Relaxed structures from a DFT study of Ni on Si's site at the Si core of the basal 30° Shockley partial in SiC (P63mc)

They can include metastable forms and reference structures, such as a clean host or a free molecule. Learned potentials proposed many of the starting structures, and made any amorphous part.

The defect in the perfect supercell (C448NiSi447, charge +1, net moment 1 μB), relaxed in r2SCAN:
896
Lattice="18.6574 -20.1532 -1.5388 18.6574 20.1532 1.5388 0 0 12.3107" pbc="T T T"
Ni 18.669 -20.103 -1.516
Si 17.758 -17.628 0.005
C 17.768 -15.733 -0.003
Si 15.987 -15.11 -0.002
Si 21.324 -15.111 0
C 15.992 -13.225 -0.002
C 21.322 -13.226 -0.002
Si 14.213 -12.593 -0.001
Si 19.546 -12.592 -0.003
Si 24.877 -12.595 -0.001
C 14.215 -10.7 -0.001
C 19.546 -10.7 -0.002
C 24.876 -10.701 -0.001
Si 10.661 -10.077 0
Si 15.991 -10.075 -0.001
Si 21.323 -10.075 -0.001
Si 26.654 -10.078 0
C 10.661 -8.189 0
C 15.992 -8.188 -0.001
C 21.323 -8.188 -0.001
C 26.654 -8.189 0
Si 7.109 -7.561 0.001
Si 12.438 -7.557 0
Si 17.769 -7.556 -0.001
Si 23.1 -7.557 0
Si 28.43 -7.559 0.001
C 7.108 -5.665 0.001
C 12.438 -5.663 0
C 17.769 -5.662 0
C 23.1 -5.663 0
C 28.431 -5.664 0.001
Si 5.333 -5.045 0.002
Si 10.661 -5.04 0
Si 15.992 -5.039 0
Si 21.323 -5.039 0
Si 26.653 -5.04 0
Si 31.984 -5.044 0.002
C 5.331 -3.154 0.002
C 10.66 -3.151 0
C 15.992 -3.151 0
C 21.323 -3.151 0
C 26.655 -3.151 0
C 31.988 -3.152 0.002
Si 3.559 -2.529 0.003
Si 8.885 -2.521 0.001
Si 14.215 -2.52 0
Si 19.546 -2.52 0
Si 24.877 -2.52 0
Si 30.208 -2.521 0.001
C 3.562 -0.63 0.001
C 8.883 -0.626 0
C 14.214 -0.625 0
C 19.546 -0.625 0
C 24.879 -0.626 0
C 30.214 -0.625 0
C 35.529 -0.644 0.003
Si 5.342 0 0.001
Si 10.662 -0.002 0
Si 15.992 -0.002 0
Si 21.323 -0.002 0
Si 26.654 -0.001 0
Si 31.987 0.003 0
C 18.655 -18.267 1.531
Si 20.434 -17.632 1.536
C 15.103 -15.737 1.537
C 20.433 -15.741 1.536
Si 18.659 -15.111 1.538
C 13.326 -13.226 1.538
C 18.657 -13.226 1.536
C 23.987 -13.227 1.537
Si 16.88 -12.592 1.537
Si 22.212 -12.594 1.538
C 11.549 -10.701 1.539
C 16.88 -10.7 1.538
C 22.211 -10.701 1.537
Si 13.326 -10.076 1.538
Si 18.657 -10.075 1.537
Si 23.989 -10.076 1.538
C 7.996 -8.19 1.539
C 13.326 -8.188 1.538
C 18.657 -8.188 1.538
C 23.988 -8.189 1.538
C 29.319 -8.19 1.539
Si 9.773 -7.559 1.539
Si 15.103 -7.556 1.538
Si 20.434 -7.556 1.538
Si 25.765 -7.558 1.539
C 9.772 -5.664 1.539
C 15.103 -5.662 1.539
C 20.434 -5.663 1.538
C 25.766 -5.663 1.539
C 31.097 -5.664 1.54
Si 7.997 -5.042 1.54
Si 13.326 -5.039 1.539
Si 18.657 -5.038 1.538
Si 23.988 -5.039 1.539
Si 29.319 -5.041 1.54
C 7.995 -3.152 1.54
C 13.326 -3.151 1.539
C 18.657 -3.151 1.539
C 23.989 -3.151 1.539
C 29.321 -3.151 1.539
Si 6.221 -2.523 1.541
Si 11.55 -2.52 1.539
Si 16.88 -2.519 1.539
Si 22.212 -2.52 1.539
Si 27.542 -2.521 1.539
Si 32.875 -2.526 1.539
C 6.219 -0.627 1.54
C 11.548 -0.625 1.539
C 16.88 -0.625 1.539
C 22.212 -0.625 1.539
C 27.546 -0.625 1.539
C 32.884 -0.628 1.534
Si 2.675 0.005 1.523
Si 7.999 -0.001 1.54
Si 13.327 -0.002 1.539
Si 18.658 -0.002 1.539
Si 23.989 -0.002 1.539
Si 29.32 0 1.538
C 2.66 1.887 1.533
C 7.995 1.887 1.538
C 13.326 1.887 1.539
C 18.657 1.887 1.539
C 23.989 1.887 1.539
C 29.32 1.887 1.538
C 34.647 1.894 1.538
Si 4.445 2.522 1.537
Si 9.774 2.519 1.539
Si 15.103 2.517 1.539
Si 20.434 2.517 1.539
Si 25.764 2.518 1.539
Si 31.093 2.521 1.538
C 4.441 4.413 1.537
C 9.772 4.413 1.539
C 15.103 4.412 1.539
C 20.434 4.412 1.539
C 25.765 4.412 1.539
C 31.096 4.414 1.538
Si 7.997 5.038 1.538
Si 13.326 5.036 1.539
Si 18.657 5.034 1.539
Si 23.988 5.035 1.539
Si 29.317 5.039 1.538
C 7.995 6.926 1.538
C 13.326 6.924 1.539
C 18.657 6.923 1.54
C 23.988 6.924 1.539
C 29.318 6.926 1.538
Si 11.55 7.556 1.539
Si 16.88 7.553 1.54
Si 22.211 7.553 1.539
Si 27.541 7.557 1.539
C 16.88 9.448 1.54
C 22.211 9.449 1.54
C 11.549 9.451 1.539
C 27.542 9.451 1.539
Si 13.326 10.072 1.54
Si 18.657 10.068 1.54
Si 23.988 10.071 1.539
C 13.327 11.963 1.54
C 18.658 11.959 1.541
C 23.989 11.961 1.54
Si 15.103 12.589 1.541
Si 20.436 12.584 1.54
C 15.105 14.487 1.541
C 20.437 14.48 1.541
Si 18.659 15.086 1.543
C 18.661 16.98 1.547
Si 16.89 17.608 1.547
C 0.899 -0.681 1.562
Si 34.658 0.017 1.564
Si 17.766 -17.63 3.076
C 17.768 -15.739 3.074
Si 15.991 -15.11 3.076
Si 21.324 -15.113 3.076
C 15.992 -13.225 3.076
C 21.322 -13.227 3.075
Si 14.214 -12.593 3.077
Si 19.546 -12.592 3.075
Si 24.877 -12.595 3.077
C 14.215 -10.7 3.077
C 19.546 -10.7 3.076
C 24.876 -10.701 3.077
Si 10.661 -10.077 3.078
Si 15.991 -10.075 3.076
Si 21.323 -10.075 3.076
Si 26.654 -10.078 3.077
C 10.661 -8.189 3.078
C 15.992 -8.188 3.077
C 21.323 -8.188 3.077
C 26.654 -8.189 3.078
Si 7.108 -7.561 3.078
Si 12.438 -7.557 3.078
Si 17.769 -7.556 3.077
Si 23.1 -7.557 3.077
Si 28.43 -7.559 3.078
C 7.107 -5.665 3.079
C 12.437 -5.663 3.078
C 17.769 -5.662 3.077
C 23.1 -5.663 3.078
C 28.431 -5.663 3.078
Si 5.332 -5.044 3.079
Si 10.661 -5.04 3.078
Si 15.992 -5.039 3.077
Si 21.323 -5.039 3.077
Si 26.654 -5.04 3.078
Si 31.984 -5.043 3.079
C 5.33 -3.153 3.079
C 10.66 -3.151 3.078
C 15.992 -3.151 3.078
C 21.323 -3.151 3.078
C 26.655 -3.151 3.078
C 31.987 -3.151 3.079
Si 3.554 -2.529 3.08
Si 8.885 -2.521 3.079
Si 14.215 -2.52 3.078
Si 19.546 -2.52 3.078
Si 24.877 -2.52 3.078
Si 30.208 -2.522 3.078
C 3.545 -0.63 3.075
C 8.883 -0.626 3.079
C 14.214 -0.625 3.078
C 19.546 -0.625 3.078
C 24.879 -0.626 3.077
C 30.214 -0.626 3.075
C 35.534 -0.63 3.087
Si 5.333 0 3.074
Si 10.662 -0.002 3.078
Si 15.992 -0.002 3.078
Si 21.323 -0.002 3.078
Si 26.654 -0.001 3.077
Si 31.987 0.002 3.082
Si 37.295 0.005 3.081
C 5.327 1.887 3.076
C 10.66 1.887 3.078
C 15.991 1.887 3.078
C 21.323 1.886 3.078
C 26.654 1.887 3.077
C 31.985 1.888 3.077
Si 7.109 2.519 3.077
Si 12.438 2.518 3.078
Si 17.769 2.517 3.078
Si 23.099 2.517 3.078
Si 28.429 2.519 3.077
Si 33.755 2.527 3.081
C 7.106 4.413 3.077
C 12.437 4.412 3.078
C 17.768 4.412 3.078
C 23.1 4.412 3.078
C 28.431 4.413 3.077
Si 5.332 5.039 3.077
Si 10.661 5.037 3.078
Si 15.992 5.035 3.078
Si 21.322 5.035 3.078
Si 26.652 5.037 3.077
Si 31.981 5.041 3.076
C 10.661 6.925 3.078
C 15.991 6.924 3.078
C 21.323 6.924 3.078
C 26.653 6.925 3.078
Si 8.885 7.557 3.077
Si 14.215 7.554 3.078
Si 19.546 7.553 3.079
Si 24.876 7.555 3.078
Si 30.205 7.559 3.077
C 14.214 9.45 3.079
C 19.546 9.448 3.079
C 24.877 9.45 3.078
C 8.884 9.451 3.078
Si 10.661 10.074 3.078
Si 15.991 10.07 3.079
Si 21.323 10.069 3.079
Si 26.653 10.074 3.078
C 15.991 11.96 3.08
C 21.324 11.959 3.08
Si 12.438 12.592 3.079
Si 17.768 12.584 3.081
Si 23.102 12.588 3.079
C 17.769 14.48 3.082
C 23.102 14.484 3.079
Si 15.993 15.101 3.082
Si 21.327 15.098 3.08
C 15.995 16.996 3.084
C 21.328 16.988 3.079
Si 19.55 17.595 3.088
C 18.656 -18.265 4.612
Si 20.434 -17.631 4.613
C 15.103 -15.737 4.613
C 20.433 -15.739 4.614
Si 18.658 -15.11 4.612
C 13.326 -13.226 4.615
C 18.657 -13.225 4.613
C 23.988 -13.227 4.615
Si 16.88 -12.592 4.614
Si 22.212 -12.594 4.614
C 11.549 -10.701 4.616
C 16.88 -10.699 4.615
C 22.211 -10.701 4.615
Si 13.326 -10.076 4.616
Si 18.657 -10.074 4.615
Si 23.988 -10.076 4.615
C 7.996 -8.19 4.617
C 13.326 -8.188 4.616
C 18.657 -8.187 4.615
C 23.988 -8.189 4.616
C 29.319 -8.189 4.617
Si 9.773 -7.558 4.617
Si 15.103 -7.556 4.616
Si 20.434 -7.556 4.616
Si 25.765 -7.558 4.617
C 9.772 -5.663 4.617
C 15.103 -5.662 4.616
C 20.434 -5.662 4.616
C 25.766 -5.663 4.617
C 31.097 -5.664 4.618
Si 7.996 -5.041 4.617
Si 13.326 -5.039 4.617
Si 18.657 -5.038 4.616
Si 23.988 -5.039 4.617
Si 29.319 -5.041 4.617
C 7.994 -3.151 4.617
C 13.325 -3.151 4.617
C 18.657 -3.151 4.616
C 23.99 -3.151 4.617
C 29.321 -3.151 4.617
Si 6.219 -2.523 4.618
Si 11.549 -2.52 4.617
Si 16.881 -2.519 4.617
Si 22.212 -2.52 4.616
Si 27.543 -2.52 4.617
Si 32.872 -2.522 4.619
C 0.887 -0.63 4.616
C 6.212 -0.626 4.616
C 11.548 -0.625 4.617
C 16.88 -0.625 4.617
C 22.213 -0.625 4.617
C 27.545 -0.626 4.616
C 32.873 -0.626 4.619
Si 2.663 0 4.616
Si 7.995 -0.001 4.616
Si 13.326 -0.002 4.617
Si 18.658 -0.002 4.617
Si 23.989 -0.002 4.616
Si 29.32 -0.001 4.617
Si 34.643 0.001 4.625
C 2.663 1.886 4.613
C 7.993 1.887 4.616
C 13.325 1.887 4.617
C 18.657 1.887 4.617
C 23.989 1.887 4.617
C 29.32 1.887 4.616
C 34.649 1.888 4.614
Si 4.442 2.52 4.615
Si 9.773 2.518 4.616
Si 15.103 2.517 4.617
Si 20.434 2.517 4.617
Si 25.764 2.518 4.616
Si 31.092 2.521 4.616
C 4.441 4.413 4.615
C 9.771 4.413 4.616
C 15.103 4.412 4.617
C 20.434 4.412 4.617
C 25.765 4.412 4.616
C 31.095 4.414 4.615
Si 7.996 5.038 4.616
Si 13.326 5.036 4.617
Si 18.657 5.034 4.617
Si 23.988 5.035 4.617
Si 29.317 5.038 4.616
C 7.995 6.926 4.616
C 13.326 6.924 4.617
C 18.657 6.924 4.617
C 23.988 6.924 4.617
C 29.318 6.926 4.616
Si 11.55 7.556 4.617
Si 16.88 7.553 4.617
Si 22.211 7.553 4.617
Si 27.541 7.557 4.616
C 16.88 9.449 4.618
C 22.212 9.449 4.618
C 11.549 9.451 4.617
C 27.542 9.451 4.617
Si 13.326 10.072 4.617
Si 18.657 10.069 4.618
Si 23.988 10.072 4.618
C 13.327 11.963 4.618
C 18.658 11.959 4.62
C 23.988 11.961 4.618
Si 15.103 12.589 4.619
Si 20.435 12.587 4.619
C 15.104 14.487 4.62
C 20.435 14.484 4.619
Si 18.657 15.097 4.623
C 18.654 16.988 4.625
Si 16.88 17.624 4.623
Si 17.765 -17.624 6.145
C 17.767 -15.734 6.149
Si 15.989 -15.109 6.151
Si 21.324 -15.111 6.151
C 15.991 -13.224 6.153
C 21.322 -13.226 6.153
Si 14.213 -12.592 6.154
Si 19.547 -12.59 6.151
Si 24.877 -12.595 6.154
C 14.215 -10.7 6.155
C 19.546 -10.699 6.153
C 24.876 -10.701 6.154
Si 10.661 -10.077 6.155
Si 15.991 -10.074 6.154
Si 21.323 -10.075 6.154
Si 26.654 -10.077 6.155
C 10.661 -8.189 6.155
C 15.992 -8.187 6.154
C 21.323 -8.188 6.154
C 26.654 -8.189 6.155
Si 7.108 -7.56 6.156
Si 12.438 -7.557 6.155
Si 17.769 -7.556 6.154
Si 23.1 -7.557 6.155
Si 28.43 -7.559 6.156
C 7.107 -5.664 6.156
C 12.437 -5.663 6.155
C 17.769 -5.662 6.155
C 23.1 -5.663 6.155
C 28.432 -5.663 6.156
Si 5.331 -5.043 6.157
Si 10.661 -5.04 6.156
Si 15.992 -5.038 6.155
Si 21.323 -5.039 6.155
Si 26.654 -5.04 6.156
Si 31.984 -5.042 6.157
C 5.328 -3.152 6.157
C 10.659 -3.151 6.156
C 15.992 -3.15 6.155
C 21.324 -3.151 6.155
C 26.656 -3.151 6.156
C 31.986 -3.151 6.158
Si 3.554 -2.524 6.157
Si 8.883 -2.521 6.156
Si 14.215 -2.52 6.155
Si 19.546 -2.52 6.155
Si 24.877 -2.52 6.155
Si 30.207 -2.521 6.157
C 3.548 -0.626 6.157
C 8.879 -0.626 6.156
C 14.214 -0.625 6.155
C 19.547 -0.625 6.155
C 24.879 -0.626 6.155
C 30.209 -0.625 6.156
C 35.536 -0.626 6.157
Si 5.328 0 6.156
Si 10.66 -0.001 6.156
Si 15.992 -0.002 6.156
Si 21.323 -0.002 6.155
Si 26.655 -0.001 6.156
Si 31.98 0 6.156
Si 37.305 0.004 6.157
C 5.328 1.887 6.154
C 10.659 1.887 6.155
C 15.991 1.887 6.155
C 21.323 1.886 6.155
C 26.654 1.887 6.155
C 31.984 1.888 6.154
Si 7.108 2.519 6.154
Si 12.438 2.518 6.155
Si 17.769 2.517 6.156
Si 23.1 2.517 6.155
Si 28.429 2.519 6.155
Si 33.757 2.524 6.153
C 7.106 4.413 6.155
C 12.437 4.412 6.156
C 17.768 4.412 6.156
C 23.1 4.412 6.155
C 28.43 4.413 6.155
Si 5.332 5.039 6.154
Si 10.661 5.037 6.155
Si 15.992 5.035 6.156
Si 21.322 5.035 6.156
Si 26.652 5.037 6.155
Si 31.982 5.041 6.154
C 10.661 6.925 6.155
C 15.991 6.924 6.156
C 21.323 6.924 6.156
C 26.653 6.925 6.155
Si 8.885 7.557 6.155
Si 14.215 7.554 6.156
Si 19.546 7.553 6.156
Si 24.876 7.555 6.156
Si 30.206 7.559 6.155
C 14.215 9.45 6.156
C 19.546 9.449 6.157
C 24.877 9.45 6.156
C 8.884 9.451 6.155
Si 10.661 10.074 6.156
Si 15.992 10.071 6.157
Si 21.323 10.07 6.157
Si 26.653 10.074 6.156
C 15.992 11.961 6.157
C 21.323 11.961 6.157
Si 12.438 12.593 6.157
Si 17.768 12.587 6.159
Si 23.1 12.591 6.157
C 17.768 14.484 6.161
C 23.099 14.487 6.157
Si 15.992 15.108 6.159
Si 21.324 15.107 6.158
C 15.993 16.999 6.16
C 21.322 16.999 6.157
Si 19.547 17.624 6.159
Si 18.634 -20.129 7.695
C 18.654 -18.253 7.686
Si 20.435 -17.626 7.687
C 15.101 -15.734 7.69
C 20.433 -15.736 7.691
Si 18.657 -15.103 7.685
C 13.325 -13.225 7.693
C 18.657 -13.22 7.69
C 23.988 -13.226 7.693
Si 16.879 -12.59 7.691
Si 22.212 -12.593 7.691
C 11.549 -10.7 7.694
C 16.88 -10.698 7.693
C 22.211 -10.7 7.693
Si 13.325 -10.075 7.693
Si 18.657 -10.074 7.692
Si 23.989 -10.076 7.693
C 7.996 -8.19 7.695
C 13.326 -8.188 7.694
C 18.657 -8.187 7.693
C 23.988 -8.188 7.694
C 29.319 -8.189 7.695
Si 9.773 -7.558 7.694
Si 15.103 -7.556 7.694
Si 20.434 -7.556 7.693
Si 25.765 -7.558 7.694
C 9.772 -5.663 7.695
C 15.103 -5.662 7.694
C 20.434 -5.662 7.694
C 25.766 -5.663 7.694
C 31.097 -5.663 7.696
Si 7.996 -5.041 7.695
Si 13.326 -5.039 7.694
Si 18.657 -5.038 7.694
Si 23.988 -5.039 7.694
Si 29.319 -5.041 7.696
C 7.993 -3.151 7.695
C 13.325 -3.151 7.694
C 18.657 -3.151 7.694
C 23.99 -3.151 7.694
C 29.322 -3.151 7.696
Si 6.218 -2.522 7.695
Si 11.549 -2.52 7.694
Si 16.881 -2.519 7.694
Si 22.212 -2.52 7.694
Si 27.543 -2.52 7.695
Si 32.872 -2.521 7.696
C 0.887 -0.625 7.704
C 6.211 -0.626 7.696
C 11.548 -0.625 7.694
C 16.88 -0.625 7.694
C 22.213 -0.625 7.694
C 27.545 -0.626 7.696
C 32.873 -0.625 7.694
Si 2.663 0.003 7.696
Si 7.995 -0.001 7.696
Si 13.326 -0.002 7.694
Si 18.658 -0.002 7.694
Si 23.989 -0.002 7.694
Si 29.32 0 7.695
Si 34.643 0.004 7.689
C 2.664 1.889 7.692
C 7.994 1.887 7.694
C 13.325 1.887 7.694
C 18.657 1.887 7.694
C 23.989 1.887 7.694
C 29.319 1.887 7.694
C 34.648 1.891 7.691
Si 4.444 2.522 7.692
Si 9.773 2.519 7.694
Si 15.103 2.517 7.694
Si 20.434 2.517 7.694
Si 25.764 2.518 7.694
Si 31.092 2.521 7.692
C 4.441 4.414 7.693
C 9.772 4.413 7.694
C 15.103 4.412 7.694
C 20.434 4.412 7.694
C 25.765 4.412 7.694
C 31.095 4.414 7.692
Si 7.997 5.038 7.693
Si 13.326 5.036 7.694
Si 18.657 5.035 7.695
Si 23.988 5.035 7.694
Si 29.316 5.039 7.693
C 7.995 6.926 7.694
C 13.326 6.925 7.695
C 18.657 6.924 7.695
C 23.988 6.924 7.694
C 29.318 6.926 7.694
Si 11.55 7.556 7.694
Si 16.88 7.554 7.695
Si 22.211 7.554 7.695
Si 27.541 7.557 7.694
C 16.88 9.45 7.696
C 22.212 9.449 7.695
C 11.55 9.451 7.694
C 27.542 9.451 7.694
Si 13.326 10.073 7.695
Si 18.657 10.07 7.696
Si 23.988 10.072 7.695
C 13.327 11.963 7.695
C 18.658 11.961 7.697
C 23.988 11.962 7.695
Si 15.103 12.591 7.696
Si 20.435 12.59 7.696
C 15.104 14.488 7.697
C 20.434 14.487 7.697
Si 18.658 15.108 7.698
C 18.657 17.002 7.699
Si 16.88 17.63 7.698
Si 17.755 -17.607 9.207
C 17.763 -15.719 9.22
Si 15.985 -15.103 9.227
Si 21.325 -15.109 9.227
C 15.989 -13.22 9.231
C 21.322 -13.225 9.231
Si 14.212 -12.591 9.231
Si 19.546 -12.591 9.23
Si 24.877 -12.594 9.232
C 14.214 -10.699 9.232
C 19.546 -10.699 9.231
C 24.876 -10.701 9.232
Si 10.661 -10.077 9.233
Si 15.991 -10.074 9.232
Si 21.323 -10.075 9.232
Si 26.654 -10.077 9.233
C 10.661 -8.189 9.233
C 15.992 -8.187 9.232
C 21.323 -8.188 9.232
C 26.654 -8.189 9.233
Si 7.108 -7.56 9.234
Si 12.438 -7.557 9.233
Si 17.769 -7.556 9.232
Si 23.1 -7.557 9.233
Si 28.43 -7.559 9.234
C 7.107 -5.664 9.234
C 12.437 -5.663 9.233
C 17.769 -5.662 9.233
C 23.1 -5.663 9.233
C 28.431 -5.663 9.234
Si 5.331 -5.043 9.234
Si 10.661 -5.04 9.233
Si 15.992 -5.038 9.233
Si 21.323 -5.039 9.233
Si 26.654 -5.04 9.234
Si 31.984 -5.042 9.235
C 5.328 -3.151 9.235
C 10.66 -3.151 9.233
C 15.992 -3.15 9.233
C 21.324 -3.151 9.233
C 26.655 -3.151 9.234
C 31.988 -3.15 9.236
Si 3.552 -2.526 9.236
Si 8.885 -2.521 9.233
Si 14.215 -2.52 9.233
Si 19.546 -2.52 9.233
Si 24.877 -2.52 9.233
Si 30.208 -2.521 9.235
C 3.542 -0.628 9.238
C 8.882 -0.626 9.233
C 14.214 -0.625 9.233
C 19.546 -0.625 9.233
C 24.879 -0.625 9.233
C 30.214 -0.625 9.236
C 35.535 -0.623 9.229
Si 5.333 0.002 9.238
Si 10.662 -0.001 9.233
Si 15.992 -0.002 9.233
Si 21.323 -0.002 9.233
Si 26.654 -0.001 9.234
Si 31.987 0.003 9.23
C 5.329 1.888 9.232
C 10.66 1.887 9.233
C 15.991 1.887 9.233
C 21.323 1.886 9.233
C 26.654 1.887 9.233
C 31.984 1.889 9.232
Si 7.11 2.52 9.232
Si 12.438 2.518 9.233
Si 17.769 2.517 9.233
Si 23.099 2.517 9.233
Si 28.429 2.519 9.233
Si 33.753 2.529 9.225
C 7.107 4.413 9.232
C 12.437 4.412 9.233
C 17.768 4.412 9.233
C 23.1 4.412 9.233
C 28.43 4.413 9.232
Si 5.333 5.041 9.23
Si 10.661 5.037 9.233
Si 15.992 5.035 9.233
Si 21.322 5.035 9.233
Si 26.652 5.037 9.233
Si 31.98 5.042 9.231
C 10.661 6.925 9.233
C 15.992 6.924 9.234
C 21.323 6.924 9.233
C 26.653 6.925 9.233
Si 8.885 7.557 9.232
Si 14.215 7.555 9.233
Si 19.546 7.553 9.234
Si 24.876 7.555 9.233
Si 30.205 7.559 9.232
C 19.546 9.449 9.234
C 8.884 9.451 9.233
C 14.215 9.45 9.234
C 24.877 9.45 9.234
Si 10.661 10.075 9.233
Si 15.992 10.072 9.234
Si 21.323 10.071 9.234
Si 26.653 10.074 9.233
C 15.992 11.963 9.235
C 21.323 11.962 9.234
Si 12.438 12.593 9.234
Si 17.769 12.589 9.235
Si 23.1 12.591 9.234
C 17.769 14.488 9.236
C 23.099 14.488 9.235
Si 15.992 15.11 9.236
Si 21.324 15.108 9.235
C 15.994 17.002 9.237
C 21.321 17.001 9.236
Si 19.547 17.629 9.239
C 18.644 -18.188 10.741
Si 20.447 -17.626 10.764
C 15.103 -15.736 10.769
C 20.434 -15.732 10.768
Si 18.655 -15.109 10.765
C 13.326 -13.225 10.771
C 18.656 -13.224 10.769
C 23.987 -13.226 10.771
Si 16.879 -12.591 10.769
Si 22.212 -12.593 10.77
C 11.549 -10.701 10.772
C 16.88 -10.699 10.771
C 22.211 -10.7 10.771
Si 13.325 -10.075 10.771
Si 18.657 -10.074 10.77
Si 23.988 -10.076 10.771
C 7.996 -8.19 10.772
C 13.326 -8.188 10.772
C 18.657 -8.188 10.771
C 23.988 -8.189 10.771
C 29.319 -8.19 10.772
Si 9.773 -7.558 10.772
Si 15.103 -7.556 10.771
Si 20.434 -7.556 10.771
Si 25.765 -7.558 10.772
C 9.772 -5.663 10.772
C 15.103 -5.662 10.772
C 20.434 -5.663 10.771
C 25.766 -5.663 10.772
C 31.097 -5.664 10.774
Si 7.997 -5.041 10.772
Si 13.326 -5.039 10.772
Si 18.657 -5.038 10.771
Si 23.988 -5.039 10.772
Si 29.319 -5.041 10.773
C 7.995 -3.152 10.773
C 13.326 -3.151 10.772
C 18.657 -3.151 10.772
C 23.989 -3.151 10.772
C 29.321 -3.151 10.773
Si 6.221 -2.522 10.773
Si 11.55 -2.52 10.772
Si 16.88 -2.519 10.772
Si 22.212 -2.52 10.772
Si 27.542 -2.52 10.773
Si 32.875 -2.523 10.776
C 0.894 -0.639 10.764
C 6.219 -0.626 10.772
C 11.548 -0.625 10.772
C 16.88 -0.625 10.772
C 22.212 -0.625 10.772
C 27.546 -0.625 10.773
C 32.886 -0.625 10.779
Si 2.682 0.018 10.792
Si 7.999 -0.001 10.772
Si 13.327 -0.002 10.772
Si 18.658 -0.002 10.772
Si 23.989 -0.002 10.772
Si 29.32 0 10.773
Si 34.662 0.023 10.754
C 2.668 1.895 10.768
C 7.995 1.887 10.771
C 13.326 1.887 10.772
C 18.657 1.887 10.772
C 23.989 1.887 10.772
C 29.32 1.888 10.772
C 34.647 1.899 10.766
Si 4.45 2.526 10.769
Si 9.774 2.519 10.772
Si 15.103 2.517 10.772
Si 20.434 2.517 10.772
Si 25.764 2.518 10.772
Si 31.093 2.522 10.771
C 4.442 4.416 10.77
C 9.772 4.413 10.772
C 15.103 4.412 10.772
C 20.434 4.412 10.772
C 25.765 4.412 10.772
C 31.095 4.415 10.77
Si 7.997 5.038 10.771
Si 13.326 5.036 10.772
Si 18.657 5.034 10.772
Si 23.987 5.035 10.772
Si 29.316 5.039 10.771
C 7.995 6.926 10.771
C 13.326 6.925 10.772
C 18.657 6.924 10.772
C 23.988 6.924 10.772
C 29.318 6.926 10.771
Si 11.55 7.556 10.772
Si 16.88 7.553 10.773
Si 22.211 7.554 10.772
Si 27.541 7.557 10.772
C 16.88 9.449 10.773
C 22.212 9.449 10.772
C 11.55 9.451 10.772
C 27.542 9.451 10.772
Si 13.326 10.073 10.773
Si 18.658 10.069 10.773
Si 23.988 10.072 10.772
C 13.327 11.963 10.773
C 18.658 11.96 10.773
C 23.988 11.962 10.773
Si 15.103 12.591 10.774
Si 20.435 12.588 10.773
C 15.105 14.489 10.774
C 20.434 14.487 10.774
Si 18.658 15.104 10.775
C 18.657 17.002 10.778
Si 16.88 17.631 10.773
C 5.33 1.887 12.309
C 10.66 1.887 12.311
C 15.991 1.887 12.311
C 21.323 1.886 12.311
C 26.654 1.887 12.311
C 31.985 1.889 12.31
Si 7.11 2.521 12.31
Si 12.438 2.518 12.311
Si 17.769 2.517 12.311
Si 23.099 2.517 12.311
Si 28.429 2.519 12.31
Si 33.755 2.527 12.307
C 7.107 4.414 12.31
C 12.437 4.413 12.311
C 17.768 4.412 12.311
C 23.1 4.412 12.311
C 28.43 4.413 12.31
Si 5.332 5.041 12.31
Si 10.662 5.037 12.311
Si 15.992 5.035 12.311
Si 21.322 5.035 12.311
Si 26.652 5.037 12.31
Si 31.98 5.041 12.309
C 10.661 6.925 12.311
C 15.991 6.924 12.311
C 21.323 6.924 12.311
C 26.653 6.925 12.311
Si 8.885 7.557 12.31
Si 14.215 7.554 12.311
Si 19.546 7.553 12.311
Si 24.876 7.555 12.311
Si 30.205 7.559 12.31
C 14.215 9.45 12.311
C 19.546 9.448 12.312
C 24.877 9.45 12.311
C 8.884 9.451 12.31
Si 10.661 10.074 12.311
Si 15.991 10.07 12.312
Si 21.323 10.069 12.311
Si 26.653 10.074 12.311
C 15.992 11.961 12.312
C 21.324 11.96 12.311
Si 12.438 12.593 12.312
Si 17.769 12.585 12.312
Si 23.101 12.589 12.312
C 17.769 14.482 12.312
C 23.1 14.487 12.312
Si 15.993 15.104 12.313
Si 21.324 15.102 12.314
C 15.997 17.001 12.314
C 21.324 16.997 12.316
Si 19.546 17.609 12.324
